Relaxed surfaces of Ca6As2Cd2S5 (R-3m)

Miller indices refer to the conventional cell with roughly a = 4.2 Å, c = 140.3 Å. A slab's termination, or an adsorbate's site, needn't be the most stable one. Unless it was free, the lattice is the bulk crystal's, which may come from another functional.

A (0 1 -1 29) slab (16 As, 48 Ca, 16 Cd and 40 S atoms), relaxed in r2SCAN+rVV10 with the first 57 atoms held:
120
Lattice="4.1561 0 0 2.078 58.2902 0 0 0 25.7544" pbc="T T F"
Ca 4.156 13.175 10.662
As 2.078 15.288 10.739
Cd 4.156 9.51 10.926
Cd 4.156 6.587 11.743
S 2.078 0.924 12.015
Ca 4.156 2.917 12.002
Ca 2.078 53.225 12.046
S 4.156 55.222 12.036
Ca 2.078 57.218 12.026
As 2.078 5.038 12.085
As 4.156 19.163 12.126
Ca 2.078 33.259 12.146
S 4.156 35.256 12.136
Ca 2.078 37.252 12.126
S 4.156 39.249 12.116
Ca 2.078 41.246 12.106
S 4.156 43.242 12.096
Ca 2.078 45.239 12.086
S 4.156 47.236 12.076
Ca 2.078 49.232 12.066
S 4.156 51.229 12.056
Ca 2.078 21.285 12.209
S 4.156 23.277 12.196
Ca 2.078 25.273 12.186
S 4.156 27.27 12.176
Ca 2.078 29.266 12.166
S 4.156 31.263 12.156
Cd 2.078 17.614 12.469
Cd 2.078 14.692 13.286
As 4.156 8.913 13.473
Ca 2.078 11.026 13.55
As 4.156 13.14 13.627
Cd 2.078 7.361 13.814
Cd 2.078 4.439 14.63
Ca 2.078 0.768 14.89
S 2.078 49.08 14.944
Ca 4.156 51.077 14.934
S 2.078 53.074 14.924
Ca 4.156 55.07 14.913
S 2.078 57.066 14.903
As 4.156 2.89 14.973
As 2.078 17.015 15.014
S 2.078 29.114 15.043
Ca 4.156 31.111 15.033
S 2.078 33.108 15.023
Ca 4.156 35.104 15.013
S 2.078 37.101 15.003
Ca 4.156 39.097 14.993
S 2.078 41.094 14.983
Ca 4.156 43.091 14.974
S 2.078 45.087 14.964
Ca 4.156 47.084 14.954
Ca 4.156 19.136 15.097
S 2.078 21.129 15.084
Ca 4.156 23.125 15.073
S 2.078 25.121 15.063
Ca 4.156 27.118 15.053
As 4.156 13.486 7.481
As 4.156 17.647 7.586
Ca 2.078 15.504 7.704
Cd 2.078 19.189 7.679
Cd 2.078 12.14 7.973
Cd 2.078 8.704 8.897
As 2.078 21.524 8.895
As 4.156 7.159 9.011
S 4.156 2.966 9.167
Ca 2.078 4.917 9.177
S 2.078 45.226 9.246
S 2.078 49.221 9.224
S 2.078 53.223 9.201
S 2.078 57.236 9.181
Ca 2.078 0.902 9.259
S 2.078 29.336 9.329
S 2.078 33.283 9.307
S 2.078 37.253 9.287
S 2.078 41.236 9.266
Ca 4.156 43.227 9.342
Ca 4.156 47.215 9.323
Ca 4.156 51.205 9.305
Ca 4.156 55.194 9.287
Ca 4.156 23.534 9.365
S 2.078 25.438 9.363
Ca 4.156 27.384 9.425
Ca 4.156 31.308 9.402
Ca 4.156 35.267 9.382
Ca 4.156 39.243 9.362
Cd 4.156 20.088 9.668
Cd 4.156 16.913 10.17
As 2.078 10.997 10.396
Cd 4.156 15.419 15.615
Cd 4.156 12.205 16.075
As 2.078 6.607 16.531
Ca 4.156 8.762 16.49
Cd 4.156 5.039 16.698
As 2.078 10.814 16.912
Cd 4.156 1.915 17.493
Ca 2.078 41.104 17.738
Ca 2.078 45.084 17.718
Ca 2.078 49.05 17.699
Ca 2.078 52.988 17.679
S 4.156 54.923 17.734
Ca 2.078 56.863 17.747
Ca 2.078 21.129 17.84
Ca 2.078 25.134 17.817
Ca 2.078 29.132 17.797
Ca 2.078 33.126 17.777
Ca 2.078 37.117 17.757
S 4.156 39.107 17.832
S 4.156 43.091 17.811
S 4.156 47.064 17.79
S 4.156 51.015 17.767
Ca 2.078 17.112 17.931
S 4.156 19.088 17.947
S 4.156 23.113 17.913
S 4.156 27.122 17.893
S 4.156 31.122 17.873
S 4.156 35.117 17.852
Cd 2.078 13.275 18.036
As 2.078 0.618 18.096
As 4.156 14.827 18.226

A (0 1 -1 32) slab (16 As, 48 Ca, 16 Cd and 40 S atoms), relaxed in r2SCAN+rVV10 with the first 58 atoms held:
120
Lattice="4.1561 0 0 0 60.5075 0 0 0 25.4324" pbc="T T F"
Ca 0 16.009 10.476
Cd 0 12.33 10.56
S 2.078 17.999 10.558
Ca 0 19.994 10.643
S 2.078 21.988 10.728
Ca 0 23.983 10.813
S 2.078 25.978 10.899
Ca 0 27.973 10.984
As 2.078 3.591 11.147
S 2.078 29.967 11.069
Cd 0 9.372 11.236
Ca 0 31.962 11.155
S 2.078 33.957 11.24
Ca 0 5.698 11.325
Ca 0 35.952 11.325
Cd 0 2.025 11.414
S 2.078 37.947 11.411
As 2.078 7.806 11.503
Ca 0 39.941 11.496
S 2.078 41.936 11.581
Ca 0 43.931 11.667
S 2.078 45.926 11.752
Ca 0 47.921 11.837
S 2.078 49.915 11.922
Ca 0 51.91 12.008
S 2.078 53.904 12.093
Cd 0 59.574 12.09
Ca 0 55.895 12.175
As 2.078 58.01 12.359
As 0 11.61 13.074
Cd 2.078 10.046 13.342
Ca 2.078 13.725 13.258
S 0 15.716 13.34
Ca 2.078 17.71 13.425
S 0 19.705 13.51
Ca 2.078 21.699 13.595
S 0 23.694 13.68
Ca 2.078 25.689 13.766
As 0 1.307 13.929
S 0 27.684 13.851
Ca 2.078 29.679 13.936
Cd 2.078 7.088 14.018
S 0 31.673 14.022
Ca 2.078 3.414 14.107
Ca 2.078 33.668 14.107
S 0 35.663 14.193
Cd 2.078 60.248 14.196
As 0 5.522 14.285
Ca 2.078 37.658 14.278
S 0 39.653 14.363
Ca 2.078 41.647 14.449
S 0 43.642 14.534
Ca 2.078 45.637 14.619
S 0 47.632 14.704
Ca 2.078 49.626 14.79
S 0 51.621 14.875
Cd 2.078 57.29 14.872
Ca 2.078 53.611 14.957
As 0 16.345 7.249
Ca 2.078 18.35 7.727
Cd 2.078 15.011 7.755
S 0 20.29 7.835
Ca 2.078 22.212 7.981
S 0 24.188 7.986
Ca 2.078 26.144 8.149
As 0 6.116 8.203
S 0 28.132 8.151
Ca 2.078 30.105 8.319
S 0 32.099 8.319
Cd 2.078 11.815 8.436
Ca 2.078 8.11 8.497
Ca 2.078 34.08 8.489
S 0 36.079 8.489
As 0 10.262 8.569
Cd 2.078 4.753 8.723
Ca 2.078 38.063 8.66
S 0 40.066 8.658
Ca 2.078 42.048 8.83
S 0 44.058 8.828
Ca 2.078 46.034 9.002
S 0 48.06 8.996
Ca 2.078 50.021 9.175
S 0 52.076 9.168
Ca 2.078 54.018 9.337
S 0 56.106 9.343
Cd 2.078 1.378 9.387
As 0 60.344 9.382
Ca 2.078 58.038 9.459
As 2.078 13.89 10.196
As 0 55.73 15.237
Cd 0 7.735 16.045
Ca 0 11.582 15.973
As 2.078 9.276 16.05
S 2.078 13.514 16.089
Ca 0 15.602 16.096
S 2.078 17.544 16.264
Ca 0 19.599 16.257
S 2.078 21.56 16.436
Ca 0 23.586 16.43
S 2.078 25.562 16.605
Ca 0 27.572 16.602
Cd 0 4.359 16.709
S 2.078 29.554 16.774
Ca 0 31.557 16.773
Ca 0 1.002 16.935
S 2.078 33.541 16.944
Ca 0 35.54 16.944
As 2.078 59.358 16.863
Cd 0 57.805 16.997
S 2.078 37.521 17.113
Ca 0 39.515 17.114
As 2.078 2.997 17.23
S 2.078 41.488 17.281
Ca 0 43.476 17.284
S 2.078 45.432 17.447
Ca 0 47.408 17.452
S 2.078 49.33 17.597
Ca 0 51.27 17.706
Cd 0 54.609 17.678
As 2.078 53.275 18.183

A (0 1 -1 29) slab (16 As, 48 Ca, 16 Cd and 40 S atoms), relaxed in r2SCAN+rVV10 with the first 35 atoms held:
120
Lattice="4.1561 0 0 2.078 58.2902 0 0 0 26.3113" pbc="T T F"
Cd 2.078 57.943 11.681
As 4.156 52.165 11.868
Ca 2.078 54.278 11.945
As 4.156 56.392 12.022
Cd 2.078 50.613 12.209
Cd 2.078 47.691 13.026
Ca 2.078 32.045 13.349
S 4.156 34.042 13.339
Ca 2.078 36.039 13.329
S 4.156 38.035 13.319
Ca 2.078 40.031 13.309
S 4.156 42.028 13.299
Ca 2.078 44.02 13.286
As 4.156 1.977 13.41
Ca 2.078 12.079 13.449
S 4.156 14.076 13.439
Ca 2.078 16.072 13.429
S 4.156 18.069 13.419
Ca 2.078 20.066 13.409
S 4.156 22.062 13.399
Ca 2.078 24.059 13.389
S 4.156 26.056 13.379
Ca 2.078 28.052 13.369
S 4.156 30.049 13.359
As 4.156 46.141 13.368
Ca 2.078 4.098 13.492
S 4.156 6.09 13.479
Ca 2.078 8.086 13.469
S 4.156 10.083 13.459
Cd 2.078 0.427 13.752
Cd 4.156 55.795 14.569
As 2.078 50.016 14.756
Ca 4.156 52.13 14.833
As 2.078 54.243 14.91
Cd 4.156 48.465 15.097
As 4.156 6.461 7.272
As 4.156 50.551 7.308
S 4.156 38.097 7.649
S 4.156 42.126 7.632
S 4.156 46.177 7.588
Ca 2.078 48.216 7.595
Ca 2.078 8.501 7.727
S 4.156 22.133 7.728
S 4.156 26.101 7.707
S 4.156 30.086 7.686
S 4.156 34.084 7.667
Ca 2.078 36.087 7.75
Ca 2.078 40.107 7.732
Ca 2.078 44.148 7.709
S 4.156 10.41 7.785
S 4.156 14.272 7.776
S 4.156 18.186 7.751
Ca 2.078 20.155 7.831
Ca 2.078 24.115 7.81
Ca 2.078 28.091 7.789
Ca 2.078 32.082 7.769
Cd 2.078 5.127 7.876
Ca 2.078 12.328 7.872
Ca 2.078 16.222 7.853
Cd 4.156 52.868 8.539
Cd 2.078 1.899 8.808
As 4.156 0.371 8.987
As 2.078 54.442 8.955
Ca 4.156 56.432 9.007
Cd 4.156 50.045 9.883
As 2.078 4.147 10.355
Ca 4.156 6.332 10.439
Ca 4.156 42.113 10.45
Ca 4.156 46.187 10.393
Ca 4.156 26.089 10.539
Ca 4.156 30.077 10.518
S 2.078 32.075 10.532
Ca 4.156 34.074 10.496
S 2.078 36.078 10.512
Ca 4.156 38.083 10.475
S 2.078 40.096 10.493
S 2.078 44.139 10.476
As 2.078 48.402 10.497
S 2.078 8.246 10.605
Ca 4.156 10.227 10.601
S 2.078 12.202 10.646
Ca 4.156 14.182 10.607
S 2.078 16.159 10.621
Ca 4.156 18.141 10.584
S 2.078 20.124 10.597
Ca 4.156 22.111 10.561
S 2.078 24.098 10.574
S 2.078 28.082 10.553
Cd 4.156 2.611 10.867
Cd 4.156 45.306 15.867
Ca 4.156 26.057 16.134
Ca 4.156 30.033 16.114
Ca 4.156 33.993 16.094
Ca 4.156 37.919 16.069
S 2.078 39.874 16.14
Ca 4.156 41.777 16.121
Ca 4.156 6.103 16.229
Ca 4.156 10.103 16.211
Ca 4.156 14.095 16.193
Ca 4.156 18.084 16.173
Ca 4.156 22.072 16.154
S 2.078 24.064 16.231
S 2.078 28.047 16.211
S 2.078 32.019 16.191
S 2.078 35.969 16.171
Ca 4.156 2.083 16.308
S 2.078 4.033 16.329
S 2.078 8.067 16.314
S 2.078 12.079 16.295
S 2.078 16.08 16.273
S 2.078 20.075 16.252
Cd 2.078 56.539 16.549
As 4.156 58.098 16.493
As 2.078 43.811 16.595
Cd 2.078 53.202 17.384
As 4.156 47.667 17.727
Ca 2.078 49.805 17.759
Cd 2.078 46.094 17.947
As 4.156 51.866 18.002
Cd 2.078 45.052 20.635

A (0001) slab (4 As, 12 Ca, 4 Cd and 10 S atoms), relaxed in r2SCAN+rVV10 with the first 24 atoms held:
30
Lattice="4.1561 0 0 -2.078 3.5993 0 0 0 59.9305" pbc="T T F"
As 0 0 12.035
Cd 2.078 1.2 13.076
Cd 0 0 14.933
As 2.078 1.2 15.972
Ca 0 2.4 17.723
S 0 0 19.314
Ca 2.078 1.2 20.909
S 0 2.4 22.505
Ca 0 0 24.101
S 2.078 1.2 25.697
Ca 0 2.4 27.293
S 0 0 28.889
Ca 2.078 1.2 30.485
S 0 2.4 32.081
Ca 0 0 33.677
S 2.078 1.2 35.273
Ca 0 2.4 36.869
S 0 0 38.465
Ca 2.078 1.2 40.061
S 0 2.4 41.657
Ca 0 0 43.253
S 2.078 1.2 44.849
Ca 0 2.4 46.444
S 0 0 48.04
Cd 0 0 7.669
As 2.078 1.2 8.479
Ca 0 2.4 10.295
Ca 2.078 1.2 49.632
As 0 2.4 51.458
Cd 0 0 52.261
